Relaxed point defects in Ge4SiSe6 (Cc)

Each is one defect in a periodic cell, named by the atoms that it adds and removes. Nearby atoms may have rearranged, and its site needn't be the most stable one. Unless it was free, the lattice is the bulk crystal's, which may come from another functional.

One Ge vacancy (Ge23Se36Si6), relaxed in r2SCAN+rVV10:
65
Lattice="7.4447 0 -10.7967 15.5533 10.3491 -10.8444 15.5533 -10.3491 -10.8444" pbc="T T T"
Se 34.134 2.174 -29.362
Se 32.715 -0.236 -26.979
Se 31.487 3.125 -26.613
Si 30.085 4.909 -26.347
Si 31.452 -1.921 -26.017
Ge 30.378 1.286 -25.159
Se 27.936 2.036 -25.034
Ge 27.387 4.398 -24.098
Ge 27.369 -2.202 -23.762
Ge 25.044 7.036 -23.045
Ge 23.063 -2.263 -21.669
Se 28.106 0.314 -21.573
Se 23.92 -4.671 -21.457
Se 27.838 3.914 -21.539
Se 27.744 -3.241 -21.439
Se 24.577 1.508 -21.307
Si 26.165 -4.853 -20.906
Si 26.823 1.997 -20.81
Se 24.35 7.409 -20.664
Ge 26.863 -1.21 -19.964
Se 23.642 4.317 -19.264
Se 23.702 -1.851 -19.206
Ge 21.9 6.071 -18.542
Ge 21.33 -1.258 -18.41
Ge 23.859 -4.327 -18.202
Se 21.283 1.384 -18.223
Ge 23.709 2.038 -18.182
Se 20.617 9.131 -18.173
Ge 20.986 -7.719 -17.897
Se 20.691 -5.165 -17.82
Ge 19.629 2.421 -16.637
Se 20.633 4.818 -16.628
Ge 19.672 -3.433 -16.26
Ge 19.565 9.687 -16.141
Se 21.81 -1.704 -15.959
Se 15.564 -0.175 -15.987
Se 15.514 3.286 -15.775
Se 16.816 6.415 -15.722
Si 14.436 1.503 -14.949
Ge 14.635 -2.14 -14.495
Ge 14.979 5.231 -14.25
Se 19.656 -4.459 -14.09
Se 14.222 -4.937 -13.324
Ge 17.175 0.854 -13.012
Se 15.569 8.415 -12.934
Ge 17.109 -6.022 -12.793
Se 14.609 0.911 -12.786
Se 17.444 -1.616 -12.536
Se 16.72 4.619 -12.443
Se 15.531 -7.981 -12.171
Se 11.08 3.6 -11.233
Se 10.553 0.135 -11.114
Ge 7.938 0.408 -10.703
Ge 15.331 3.391 -10.691
Se 12.434 -2.932 -10.092
Si 10.645 -1.632 -9.608
Ge 10.774 1.861 -9.151
Ge 11.292 -4.846 -8.827
Se 8.294 2.047 -8.679
Ge 8.065 -0.334 -7.765
Se 10.732 5.381 -7.845
Se 10.616 -0.741 -7.522
Se 8.023 -3.644 -5.776
Se 4.716 1.706 -4.675
Se 4.681 -2.08 -3.606

Ga in place of one Ge atom (GaGe23Se36Si6, charge -1), relaxed in r2SCAN+rVV10:
66
Lattice="7.4447 0 -10.7967 8.1086 10.3491 -0.0477 8.1086 -10.3491 -0.0477" pbc="T T T"
Se 17.189 -5.305 -10.788
Se 17.128 1.704 -10.794
Se 12.334 -3.301 -10.651
Se 8.956 -1.613 -10.72
Se 20.426 0.085 -10.625
Se 12.477 3.585 -10.452
Se 12.427 -6.681 -10.365
Se 20.5 -3.207 -10.445
Se 12.397 0.241 -10.397
Si 11.083 -1.575 -9.908
Si 19.242 1.857 -9.903
Si 11.175 5.296 -9.833
Ge 11.383 -4.784 -8.853
Ge 19.373 -1.43 -8.892
Ge 11.291 2.014 -8.876
Se 16.317 4.757 -8.755
Se 16.157 -2.218 -8.707
Se 7.654 1.274 -8.415
Ge 16.149 2.477 -7.813
Ge 16.035 -4.484 -7.705
Se 10.872 -1.498 -7.651
Se 18.942 1.896 -7.67
Ge 7.723 -1.034 -7.646
Se 10.911 5.474 -7.593
Ge 13.509 -7.741 -7.506
Ge 13.357 -0.802 -7.468
Ge 13.421 6.108 -7.405
Se 13.394 -4.958 -7.142
Se 13.214 1.822 -7.136
Se 13.216 8.711 -7.034
Ge 11.784 -3.991 -5.351
Se 16.306 -0.113 -5.367
Se 16.483 -3.668 -5.253
Se 8.282 -3.576 -5.255
Ge 11.749 2.923 -5.297
Se 16.483 3.234 -5.325
Se 8.314 3.315 -5.266
Se 8.382 -0.294 -5.195
Ge 11.677 9.92 -5.227
Se 13.015 -1.681 -5.034
Se 5.02 1.779 -5.021
Se 13.059 5.248 -5.005
Si 15.259 -1.872 -4.484
Si 15.295 5.005 -4.487
Si 7.237 1.543 -4.429
Ge 15.748 1.566 -3.467
Ge 7.546 -1.95 -3.426
Ge 7.617 4.964 -3.434
Se 12.689 2.004 -3.156
Se 12.628 -4.869 -3.121
Se 4.415 -1.276 -3.004
Ge 9.985 -5.945 -2.544
Ge 9.893 0.764 -2.398
Se 10.088 -8.473 -2.265
Ge 9.851 7.814 -2.323
Se 7.242 -5.697 -2.216
Se 15.311 -2.11 -2.245
Se 7.318 1.266 -2.195
Ge 12.548 -2.517 -2.136
Ge 4.477 1.095 -2.088
Ge 12.66 4.339 -2.135
Se 9.908 5.143 -2.051
Se 9.821 -1.837 -1.952
Ga 7.921 -9.514 -0.312
Ge 8.329 3.975 -0.266
Ge 8.264 -3.109 -0.187

Ga in place of one Ge atom (GaGe23Se36Si6, charge +1), relaxed in r2SCAN+rVV10:
66
Lattice="7.4447 0 -10.7967 8.1086 10.3491 -0.0477 8.1086 -10.3491 -0.0477" pbc="T T T"
Se 17.134 -5.199 -10.767
Ga 9.098 0.541 -10.708
Se 17.156 1.675 -10.732
Se 8.894 -1.959 -10.622
Se 20.61 0.212 -10.644
Se 12.316 3.552 -10.599
Se 12.468 -3.279 -10.514
Se 20.554 -3.154 -10.513
Se 12.438 -6.614 -10.439
Se 11.682 0.359 -10.425
Si 11.186 5.375 -9.959
Si 19.312 1.892 -9.937
Si 11.044 -1.743 -9.783
Ge 19.477 -1.318 -9.009
Ge 11.372 -4.885 -8.859
Se 8.075 1.332 -8.739
Se 16.105 4.705 -8.672
Se 16.123 -2.278 -8.608
Ge 11.28 2.565 -8.484
Ge 16.006 -4.561 -7.695
Ge 7.928 -0.959 -7.744
Se 19.054 2.056 -7.691
Ge 16.039 2.427 -7.714
Se 11.001 5.357 -7.688
Se 10.826 -1.514 -7.552
Ge 13.364 -0.761 -7.51
Ge 13.434 -7.674 -7.413
Ge 13.532 6.152 -7.449
Se 13.296 8.836 -7.201
Se 13.306 -5.082 -7.071
Se 13.341 1.895 -7.068
Se 16.34 -0.133 -5.457
Se 8.215 -3.579 -5.375
Ge 11.756 9.858 -5.385
Ge 11.689 -3.925 -5.313
Se 16.504 -3.731 -5.251
Se 8.325 -0.244 -5.232
Ge 11.745 2.971 -5.243
Se 16.482 3.171 -5.238
Se 8.313 3.288 -5.169
Se 13.08 -1.679 -5.129
Se 13.076 5.24 -5.065
Se 4.942 1.831 -4.943
Si 15.311 -1.897 -4.552
Si 15.306 5 -4.508
Si 7.168 1.541 -4.374
Ge 15.552 1.4 -3.564
Ge 7.518 -1.965 -3.485
Ge 7.542 4.96 -3.421
Se 4.575 -1.499 -3.227
Se 12.476 -4.701 -3.069
Se 12.542 2.167 -3.049
Ge 9.883 -6.079 -2.374
Ge 9.872 0.793 -2.352
Ge 9.833 7.718 -2.379
Se 15.387 -2.031 -2.307
Se 9.794 -8.845 -2.165
Se 7.282 -5.549 -2.22
Ge 4.489 0.812 -2.238
Ge 12.519 -2.345 -2.135
Se 7.218 1.173 -2.139
Ge 12.547 4.524 -2.121
Se 9.883 -1.771 -1.923
Se 9.797 5.152 -1.937
Ge 8.25 -2.977 -0.171
Ge 8.218 3.871 -0.185

Ga in place of one Ge atom (GaGe23Se36Si6, atomic moments summing to 0.5 μB), relaxed in r2SCAN+rVV10:
66
Lattice="7.4447 0 -10.7967 8.1086 10.3491 -0.0477 8.1086 -10.3491 -0.0477" pbc="T T T"
Se 12.307 -3.488 -10.687
Se 9.062 -1.555 -10.687
Se 12.401 3.618 -10.652
Se 20.799 0.027 -10.47
Se 20.462 -3.252 -10.371
Se 12.647 0.003 -10.359
Se 12.84 -6.783 -10.299
Si 11.191 -1.718 -9.867
Si 19.558 1.813 -9.897
Si 11.066 5.261 -9.862
Ge 19.209 -1.388 -9.071
Ga 11.636 1.915 -9.133
Ge 11.452 -5.031 -8.886
Se 9.315 1.802 -8.787
Se 15.946 -2.312 -8.698
Se 15.997 4.738 -8.739
Ge 6.512 -0.184 -7.784
Ge 15.821 2.478 -7.814
Ge 15.804 -4.567 -7.658
Se 19.137 1.907 -7.674
Se 10.911 -1.7 -7.64
Se 10.761 5.326 -7.629
Ge 13.342 -0.97 -7.377
Ge 13.492 -8.036 -7.278
Ge 13.21 6.044 -7.338
Se 13.14 1.822 -7.171
Se 13.239 -5.001 -6.986
Se 12.735 8.713 -6.931
Se 7.831 -3.515 -5.472
Se 7.966 -0.219 -5.529
Se 16.09 -0.067 -5.43
Se 16.281 3.257 -5.37
Ge 11.602 -3.927 -5.317
Se 16.4 -3.637 -5.256
Ge 11.708 2.713 -5.23
Se 8.363 3.359 -5.125
Se 12.798 5.113 -4.967
Ge 11.571 10.077 -4.987
Se 12.912 -1.704 -4.924
Se 4.951 1.964 -4.758
Si 15.07 5.034 -4.545
Si 15.185 -1.857 -4.448
Si 7.226 1.599 -4.365
Ge 7.355 -1.79 -3.577
Ge 15.664 1.556 -3.504
Ge 7.553 5.043 -3.375
Se 12.966 1.75 -3.227
Se 4.677 -1.412 -3.094
Se 12.386 -4.825 -3.019
Ge 10.031 -6.003 -2.55
Ge 10.106 0.745 -2.453
Se 7.109 -5.554 -2.257
Ge 9.8 7.892 -2.34
Se 10.274 -8.654 -2.165
Se 15.379 -1.967 -2.21
Se 7.5 1.106 -2.172
Ge 12.497 -2.452 -2.026
Ge 4.731 0.915 -1.961
Ge 12.756 4.09 -2.033
Se 9.735 5.347 -1.929
Se 10.02 -1.727 -1.847
Ge 8.225 -2.97 -0.273
Ge 8.323 3.895 -0.276
Se 9.661 -5.216 -0.116
Se 10.038 1.784 -0.085
Ge 0.795 0.984 -0.037

Li in place of one Ge atom (Ge23LiSe36Si6, charge -1), loosely relaxed in r2SCAN+rVV10:
66
Lattice="7.4447 0 -10.7967 8.1086 10.3491 -0.0477 8.1086 -10.3491 -0.0477" pbc="T T T"
Se 17.092 -5.243 -10.727
Se 20.504 0.239 -10.675
Se 17.088 1.68 -10.698
Se 12.314 3.601 -10.662
Se 8.951 -1.764 -10.587
Se 12.328 -3.246 -10.513
Se 20.531 -3.202 -10.503
Se 12.27 0.299 -10.513
Se 12.323 -6.573 -10.392
Si 19.238 1.916 -9.886
Si 11.133 5.336 -9.885
Si 11.117 -1.495 -9.802
Ge 19.447 -1.36 -9.036
Ge 11.332 2.051 -8.918
Ge 11.271 -4.795 -8.827
Se 8.11 1.369 -8.711
Se 16.198 -2.204 -8.626
Se 16.067 4.671 -8.645
Ge 16.089 -4.472 -7.716
Ge 8.013 -0.899 -7.739
Ge 16.021 2.37 -7.683
Se 10.915 5.477 -7.651
Se 10.9 -1.329 -7.558
Se 19.018 2.026 -7.637
Ge 13.467 -0.762 -7.516
Ge 13.498 6.132 -7.435
Se 13.367 8.831 -7.375
Ge 13.391 -7.619 -7.308
Se 13.234 -4.994 -7.058
Se 13.362 1.84 -7.147
Ge 11.885 9.715 -5.471
Se 7.99 -3.561 -5.394
Ge 11.722 -3.822 -5.263
Se 16.567 -0.148 -5.321
Ge 11.71 2.885 -5.331
Se 16.529 3.221 -5.252
Se 8.245 3.315 -5.257
Se 16.539 -3.711 -5.241
Se 8.245 -0.258 -5.196
Se 13.184 -1.593 -5.074
Se 12.998 5.126 -5.095
Se 4.908 1.798 -4.86
Si 15.4 -1.865 -4.49
Si 15.233 4.963 -4.501
Si 7.146 1.571 -4.379
Ge 7.284 -1.934 -3.472
Se 4.755 -1.779 -3.506
Ge 15.835 1.468 -3.483
Ge 7.534 4.978 -3.449
Se 12.603 -4.723 -3.129
Se 12.457 2.206 -3.062
Ge 9.867 -6.057 -2.388
Se 15.469 -2.172 -2.255
Ge 9.833 0.689 -2.295
Ge 9.903 7.697 -2.256
Se 7.245 -5.602 -2.216
Li 4.357 0.545 -2.248
Se 7.219 1.229 -2.161
Ge 12.536 -2.378 -2.093
Ge 12.49 4.529 -2.14
Se 9.955 -8.637 -2.015
Se 9.817 5.147 -1.893
Se 10.013 -1.855 -1.74
Ge 8.319 -9.832 -0.255
Ge 8.283 -2.987 -0.178
Ge 8.179 3.875 -0.162

Li in place of one Ge atom (Ge23LiSe36Si6, charge +1), loosely relaxed in r2SCAN+rVV10:
66
Lattice="7.4447 0 -10.7967 8.1086 10.3491 -0.0477 8.1086 -10.3491 -0.0477" pbc="T T T"
Li 15.279 -9.8 -10.775
Ge 15.547 -3.201 -10.801
Se 20.375 -3.202 -10.8
Se 12.322 3.577 -10.75
Se 17.281 1.594 -10.685
Se 12.451 -6.519 -10.647
Se 17.017 -5.404 -10.592
Se 11.931 0.212 -10.548
Se 12.083 -3.207 -10.275
Se 8.539 -1.806 -10.244
Si 19.507 1.889 -10.184
Si 11.114 5.315 -9.996
Si 10.705 -1.539 -9.606
Ge 19.493 -1.316 -9.265
Ge 11.292 2.137 -8.955
Ge 11.34 -5.095 -8.789
Se 16.275 -2.331 -8.588
Se 16.264 4.626 -8.624
Se 7.28 1.57 -8.21
Se 19.381 1.909 -7.9
Ge 13.363 -0.711 -7.742
Ge 16.005 2.328 -7.728
Se 11.134 5.529 -7.749
Ge 13.647 6.158 -7.701
Ge 16.463 -4.578 -7.615
Ge 7.559 -0.847 -7.464
Se 13.645 -5.361 -7.359
Se 10.798 -0.979 -7.43
Ge 13.521 -7.763 -7.24
Se 13.359 1.892 -7.233
Se 13.2 8.738 -7.231
Ge 11.915 -3.987 -5.633
Se 16.604 -0.174 -5.47
Se 13.343 -1.788 -5.402
Se 16.725 3.141 -5.362
Ge 11.826 3.215 -5.44
Se 8.63 -3.544 -5.322
Se 13.404 5.355 -5.291
Ge 11.692 9.991 -5.347
Se 8.739 6.619 -5.063
Se 8.251 -0.289 -5.028
Se 8.541 3.231 -4.973
Se 5.043 2.02 -4.86
Si 7.487 -5.335 -4.601
Si 15.52 -1.938 -4.607
Si 7.244 1.578 -4.187
Ge 15.667 1.433 -3.721
Se 12.466 -4.709 -3.377
Ge 7.54 -2.168 -3.42
Ge 7.708 4.974 -3.359
Se 12.375 2.42 -3.185
Se 4.223 -1.277 -3.15
Se 7.372 -5.611 -2.368
Ge 12.387 -2.41 -2.445
Se 15.29 -1.982 -2.36
Ge 9.75 0.633 -2.267
Ge 12.446 4.713 -2.251
Ge 9.846 -6.337 -2.213
Ge 3.961 1.001 -2.124
Se 7.195 1.158 -1.992
Se 9.438 -8.881 -1.854
Ge 9.704 7.841 -1.905
Se 9.621 -1.97 -1.786
Se 9.772 5.185 -1.684
Se 13.231 0.149 -0.207
Ge 8.267 3.781 -0.107

Sb in place of one Se atom (Ge24SbSe35Si6, charge -1), loosely relaxed in r2SCAN+rVV10:
66
Lattice="7.4447 0 -10.7967 8.1086 10.3491 -0.0477 8.1086 -10.3491 -0.0477" pbc="T T T"
Ge 15.498 3.805 -10.819
Se 12.077 -3.414 -10.741
Se 20.308 0.177 -10.693
Se 16.896 1.566 -10.558
Se 12.12 3.698 -10.574
Se 20.216 3.719 -10.604
Se 16.872 -5.184 -10.533
Se 20.264 -3.126 -10.535
Se 8.821 -1.855 -10.547
Sb 12.646 0.283 -10.488
Si 11.049 -1.579 -9.911
Si 19.087 1.875 -9.908
Si 19.059 -4.928 -9.819
Ge 11.25 -4.845 -8.863
Ge 19.403 -1.356 -8.893
Ge 11.383 2.045 -8.815
Se 16.083 -2.096 -8.586
Se 8.19 1.19 -8.562
Se 16.238 4.705 -8.618
Ge 13.55 -7.69 -7.719
Ge 13.499 -0.765 -7.68
Se 19.084 2.088 -7.67
Ge 16.082 -4.428 -7.649
Se 10.976 -1.602 -7.636
Ge 8.125 -1.11 -7.624
Ge 16.173 2.413 -7.613
Ge 13.466 6.155 -7.608
Se 10.901 5.691 -7.54
Se 13.446 -5.065 -7.276
Se 13.436 8.758 -7.251
Se 13.501 1.906 -7.185
Ge 11.891 3.031 -5.491
Ge 11.866 9.917 -5.461
Ge 11.858 -3.949 -5.42
Se 8.553 3.323 -5.399
Se 5.223 1.796 -5.271
Se 16.591 -3.702 -5.176
Se 8.515 -3.608 -5.22
Se 8.634 -0.283 -5.171
Se 16.517 -0.165 -5.245
Se 13.256 5.308 -5.169
Se 13.18 -1.686 -5.139
Se 16.651 3.187 -5.142
Si 7.409 1.568 -4.605
Si 15.356 -1.916 -4.454
Si 7.323 -5.333 -4.43
Ge 7.572 4.794 -3.568
Ge 7.614 -1.97 -3.494
Ge 15.707 1.456 -3.461
Se 4.417 -1.231 -3.18
Se 12.481 2.171 -3.227
Se 12.43 -4.744 -3.122
Se 7.302 1.44 -2.359
Ge 12.408 -2.426 -2.258
Ge 12.347 4.459 -2.261
Se 7.213 -5.57 -2.193
Se 15.334 -2.195 -2.219
Ge 9.828 0.773 -2.196
Ge 4.393 1.066 -2.197
Ge 9.77 7.567 -2.171
Ge 9.787 -6.16 -2.11
Se 9.737 -8.792 -1.778
Se 9.688 -1.837 -1.818
Se 9.612 4.938 -1.848
Ge 8.123 -9.969 -0.061
Ge 8.013 -2.93 -0.066

Sb in place of one Se atom (Ge24SbSe35Si6, charge +1), loosely relaxed in r2SCAN+rVV10:
66
Lattice="7.4447 0 -10.7967 8.1086 10.3491 -0.0477 8.1086 -10.3491 -0.0477" pbc="T T T"
Se 11.468 -3.271 -10.819
Ge 15.495 -3.166 -10.79
Se 20.539 0.137 -10.756
Se 17.072 -5.285 -10.676
Se 12.414 3.688 -10.681
Se 20.441 -3.126 -10.626
Se 20.294 3.814 -10.604
Se 8.568 -1.326 -10.535
Se 12.216 0.238 -10.501
Se 17.142 1.47 -10.545
Si 19.329 1.864 -9.99
Si 11.138 5.386 -9.943
Si 10.751 -1.375 -9.782
Ge 19.4 -1.372 -9.05
Ge 11.008 -4.933 -8.865
Ge 11.47 2.177 -8.936
Se 16.47 4.754 -8.773
Se 16.126 -2.335 -8.531
Sb 7.757 1.722 -8.376
Ge 13.467 -0.815 -7.655
Se 19.317 2.048 -7.726
Ge 16.159 2.447 -7.693
Se 11.072 5.551 -7.694
Ge 16.264 -4.647 -7.582
Se 10.886 -1.318 -7.553
Ge 7.682 -0.962 -7.523
Ge 13.558 6.192 -7.549
Ge 13.608 -7.677 -7.349
Se 13.486 1.931 -7.264
Se 13.639 -5.258 -7.198
Se 13.232 8.778 -7.149
Ge 11.886 -4.132 -5.456
Ge 11.883 3.045 -5.496
Se 16.469 -0.154 -5.39
Se 13.276 -1.892 -5.333
Se 16.538 3.181 -5.251
Ge 11.67 10.044 -5.34
Se 8.489 -3.623 -5.219
Se 13.194 5.359 -5.15
Se 8.406 -0.345 -5.087
Se 8.571 3.223 -5.121
Se 8.687 6.599 -5.118
Se 5.162 1.881 -4.972
Si 15.463 -1.981 -4.551
Si 7.269 -5.333 -4.451
Si 7.368 1.526 -4.307
Ge 15.699 1.429 -3.516
Ge 7.636 4.931 -3.462
Ge 7.537 -2.094 -3.407
Se 12.582 2.096 -3.313
Se 12.518 -4.798 -3.155
Se 4.174 -1.206 -3.082
Ge 9.835 -5.967 -2.368
Ge 12.509 -2.433 -2.313
Se 15.305 -2.132 -2.329
Ge 12.474 4.384 -2.341
Se 7.176 -5.64 -2.222
Ge 9.844 0.566 -2.18
Ge 4.278 1.114 -2.096
Se 7.314 1.197 -2.083
Se 9.842 -8.541 -1.929
Se 9.708 4.893 -1.883
Ge 9.987 7.619 -1.914
Se 9.622 -1.993 -1.748
Ge 7.923 -9.479 -0.272
Ge 8.26 3.679 -0.152

Sb in place of one Se atom (Ge24SbSe35Si6, atomic moments summing to 0.6 μB), relaxed in r2SCAN+rVV10:
66
Lattice="7.4447 0 -10.7967 8.1086 10.3491 -0.0477 8.1086 -10.3491 -0.0477" pbc="T T T"
Se 17.12 1.672 -10.754
Se 17.143 -5.246 -10.744
Se 12.189 -3.36 -10.674
Se 8.919 -1.594 -10.749
Se 20.514 -3.199 -10.456
Se 20.538 0.148 -10.509
Se 12.376 3.58 -10.482
Se 12.39 0.203 -10.418
Se 20.477 3.678 -10.439
Si 11.062 -1.583 -9.903
Si 19.234 1.853 -9.871
Si 11.153 5.338 -9.813
Ge 19.415 -1.429 -8.89
Ge 11.26 1.972 -8.919
Ge 11.319 -4.869 -8.837
Se 16.42 4.871 -8.816
Se 16.026 -2.272 -8.644
Sb 8.171 1.712 -8.569
Ge 16.232 2.587 -7.847
Ge 16.071 -4.572 -7.682
Se 10.801 -1.515 -7.66
Ge 7.98 -0.922 -7.652
Se 18.89 2.028 -7.642
Se 10.939 5.521 -7.573
Ge 13.517 -7.749 -7.544
Ge 13.365 -0.769 -7.409
Ge 13.449 6.176 -7.392
Se 13.482 -5.209 -7.13
Se 13.115 1.823 -7.126
Se 13.266 8.78 -7.086
Se 16.114 -0.119 -5.47
Ge 11.766 -4.182 -5.319
Ge 11.711 3.017 -5.314
Se 16.442 3.217 -5.289
Ge 11.718 9.912 -5.299
Se 16.51 -3.68 -5.242
Se 8.345 -3.584 -5.233
Se 8.424 -0.272 -5.168
Se 8.365 3.303 -5.208
Se 12.955 -1.849 -5.077
Se 5.03 1.803 -5.041
Se 13.086 5.325 -4.982
Si 15.207 -1.931 -4.515
Si 7.202 -5.323 -4.417
Si 7.237 1.544 -4.416
Ge 15.589 1.515 -3.534
Ge 7.557 -1.959 -3.427
Ge 7.603 4.973 -3.429
Se 12.656 2.006 -3.204
Se 4.456 -1.322 -3.074
Se 12.521 -4.835 -3.023
Ge 9.912 -6.042 -2.411
Ge 9.885 0.763 -2.37
Ge 9.808 7.782 -2.403
Se 15.31 -2.102 -2.276
Se 7.228 -5.691 -2.188
Se 7.297 1.245 -2.183
Ge 12.625 4.339 -2.166
Se 9.956 -8.662 -2.115
Ge 12.485 -2.455 -2.116
Ge 4.481 1.006 -2.103
Se 9.856 5.15 -2.036
Se 9.812 -1.813 -1.894
Ge 8.332 -9.661 -0.343
Ge 8.325 3.957 -0.251
Ge 8.182 -3.076 -0.15

Sb in place of one Se atom (Ge24SbSe35Si6, charge +3), relaxed in r2SCAN+rVV10:
66
Lattice="7.4447 0 -10.7967 8.1086 10.3491 -0.0477 8.1086 -10.3491 -0.0477" pbc="T T T"
Ge 15.68 -9.909 -10.804
Se 17.02 -5.114 -10.762
Se 17.527 1.341 -10.721
Se 12.155 3.622 -10.703
Se 12.231 -3.195 -10.559
Se 20.855 0.178 -10.649
Se 12.544 -6.527 -10.475
Se 20.5 -3.156 -10.516
Se 8.749 -1.944 -10.421
Se 11.964 0.336 -10.382
Si 19.627 1.907 -9.885
Si 11.077 5.417 -9.914
Si 10.914 -1.586 -9.716
Se 15.668 4.283 -9.098
Ge 19.58 -1.292 -8.969
Ge 11.326 -4.866 -8.891
Ge 11.168 2.25 -8.83
Se 16.14 -2.156 -8.702
Se 8.096 1.29 -8.545
Ge 15.988 -4.445 -7.765
Ge 15.81 2.135 -7.794
Se 19.186 2.096 -7.706
Se 10.932 5.519 -7.661
Se 10.836 -1.411 -7.476
Ge 7.924 -0.986 -7.52
Ge 13.389 -0.81 -7.517
Ge 13.406 6.158 -7.473
Ge 13.54 -7.516 -7.304
Se 13.284 -4.869 -7.136
Se 13.253 1.801 -7.12
Se 13.281 8.772 -7.048
Se 16.612 -0.174 -5.529
Se 16.552 3.206 -5.514
Ge 11.681 2.974 -5.389
Ge 11.761 -3.762 -5.306
Se 16.588 -3.714 -5.299
Se 8.356 -3.615 -5.313
Se 8.254 3.35 -5.333
Ge 11.709 10.056 -5.334
Se 13.226 -1.555 -5.064
Se 8.289 -0.165 -5.083
Se 13.096 5.198 -5.092
Se 4.915 1.974 -4.887
Si 15.469 -1.86 -4.585
Si 15.338 4.943 -4.598
Si 7.135 1.696 -4.327
Ge 15.832 1.45 -3.786
Ge 7.477 5.002 -3.566
Ge 7.64 -2.054 -3.465
Se 12.582 -4.717 -3.135
Se 12.323 1.988 -3.094
Se 4.314 -1.14 -3.011
Ge 9.994 0.788 -2.395
Ge 9.856 -6.077 -2.327
Se 7.253 -5.803 -2.336
Se 15.564 -2.024 -2.332
Ge 12.64 -2.406 -2.197
Ge 12.417 4.366 -2.151
Se 9.978 -1.719 -2.066
Ge 4.238 1.084 -1.995
Ge 9.919 7.627 -2.048
Se 9.817 -8.701 -1.867
Se 9.711 4.848 -1.898
Sb 7.176 1.284 -1.782
Ge 8.562 3.285 -0.412
Ge 8.233 -2.867 -0.206

Sb in place of one Se atom (Ge24SbSe35Si6, charge +2, atomic moments summing to 0.7 μB), relaxed in r2SCAN+rVV10:
66
Lattice="7.4447 0 -10.7967 8.1086 10.3491 -0.0477 8.1086 -10.3491 -0.0477" pbc="T T T"
Ge 15.67 -9.915 -10.841
Se 16.981 -5.172 -10.722
Se 17.544 1.316 -10.712
Se 12.167 3.634 -10.679
Se 12.232 -3.2 -10.562
Se 20.849 0.15 -10.599
Se 12.541 -6.543 -10.491
Se 20.445 -3.149 -10.524
Se 8.772 -1.965 -10.413
Se 11.944 0.335 -10.381
Si 19.156 -4.94 -9.956
Si 19.622 1.896 -9.877
Si 10.927 -1.587 -9.7
Se 15.693 4.273 -9.141
Ge 11.312 -4.88 -8.908
Ge 19.546 -1.302 -8.93
Ge 11.174 2.231 -8.819
Se 16.154 -2.15 -8.705
Se 8.093 1.306 -8.566
Ge 15.824 2.132 -7.812
Ge 16.01 -4.427 -7.744
Se 19.191 2.118 -7.698
Se 10.913 5.542 -7.656
Se 10.85 -1.403 -7.458
Ge 7.949 -0.958 -7.533
Ge 13.398 -0.779 -7.507
Ge 13.407 6.176 -7.51
Ge 13.572 -7.524 -7.297
Se 13.287 -4.88 -7.161
Se 13.27 1.829 -7.127
Se 13.294 8.757 -7.066
Se 16.58 -0.136 -5.472
Se 16.505 3.213 -5.509
Se 8.376 -3.593 -5.384
Ge 11.787 -3.775 -5.328
Se 16.598 -3.699 -5.275
Ge 11.73 3.006 -5.349
Se 8.207 3.353 -5.331
Ge 11.696 10.025 -5.321
Se 13.231 -1.558 -5.063
Se 8.32 -0.17 -5.072
Se 13.102 5.269 -5.119
Se 4.923 1.937 -4.901
Si 15.469 -1.852 -4.555
Si 15.338 4.997 -4.631
Si 7.143 1.672 -4.302
Ge 15.738 1.504 -3.731
Ge 7.617 -2.086 -3.503
Ge 7.49 5.016 -3.532
Se 12.635 -4.722 -3.162
Se 12.502 2.115 -3.126
Se 4.218 -1.155 -2.985
Se 7.259 -5.647 -2.352
Ge 9.988 0.628 -2.393
Ge 9.839 -6.028 -2.337
Se 15.56 -2.052 -2.312
Ge 12.599 -2.414 -2.202
Ge 12.477 4.433 -2.174
Se 9.887 -1.904 -2.022
Ge 4.213 1.147 -2.022
Ge 9.938 7.594 -2.047
Se 9.752 -8.616 -1.942
Se 9.755 4.806 -1.884
Sb 7.231 1.22 -1.764
Ge 8.599 3.229 -0.438
Ge 8.174 -2.938 -0.192

Bi in place of one Se atom (BiGe24Se35Si6, charge -1), relaxed in r2SCAN+rVV10:
66
Lattice="7.4447 0 -10.7967 8.1086 10.3491 -0.0477 8.1086 -10.3491 -0.0477" pbc="T T T"
Se 12.159 3.642 -10.758
Ge 15.567 3.832 -10.825
Se 16.961 -5.214 -10.654
Se 12.111 -3.26 -10.671
Se 8.816 -1.624 -10.603
Se 20.385 0.219 -10.601
Se 16.958 1.587 -10.623
Se 20.314 -3.119 -10.54
Se 12.207 0.324 -10.52
Se 20.259 3.753 -10.502
Si 10.994 -1.485 -9.863
Si 11.036 5.371 -9.902
Si 19.099 1.892 -9.833
Ge 19.424 -1.333 -8.853
Ge 11.274 2.149 -8.881
Ge 11.286 -4.778 -8.823
Se 16.264 -2.259 -8.593
Se 16.298 4.67 -8.611
Bi 8.196 1.777 -8.532
Ge 13.544 -7.724 -7.727
Ge 16.148 -4.577 -7.644
Se 10.943 -1.348 -7.612
Ge 8.028 -0.92 -7.597
Ge 13.509 -0.738 -7.582
Se 18.921 2.018 -7.606
Ge 16.2 2.332 -7.63
Se 11.003 5.395 -7.646
Ge 13.534 6.065 -7.568
Se 13.511 -5.091 -7.265
Se 13.438 1.836 -7.183
Se 13.426 8.701 -7.217
Ge 11.89 -3.933 -5.47
Ge 11.822 2.941 -5.431
Ge 11.849 9.873 -5.449
Se 16.66 -3.765 -5.185
Se 8.423 -3.627 -5.236
Se 13.244 -1.679 -5.179
Se 16.609 -0.205 -5.248
Se 5.145 1.773 -5.214
Se 16.624 3.173 -5.193
Se 8.474 3.281 -5.206
Se 13.192 5.214 -5.154
Se 8.498 -0.304 -5.106
Si 15.435 -1.953 -4.492
Si 7.293 1.532 -4.452
Si 7.277 -5.381 -4.439
Ge 15.726 1.428 -3.492
Ge 7.579 -2.04 -3.438
Ge 7.592 4.898 -3.436
Se 12.475 -4.709 -3.182
Se 4.401 -1.301 -3.146
Se 12.437 2.132 -3.137
Ge 9.794 -6.07 -2.288
Se 15.351 -2.242 -2.261
Ge 9.8 0.758 -2.254
Se 7.193 -5.639 -2.204
Ge 12.426 -2.396 -2.225
Ge 4.382 1.012 -2.226
Se 7.226 1.331 -2.209
Ge 12.386 4.439 -2.21
Ge 9.814 7.633 -2.182
Se 9.77 -8.685 -1.963
Se 9.738 -1.868 -1.831
Se 9.699 5 -1.806
Ge 8.104 -9.751 -0.25
Ge 8.119 -3.004 -0.05
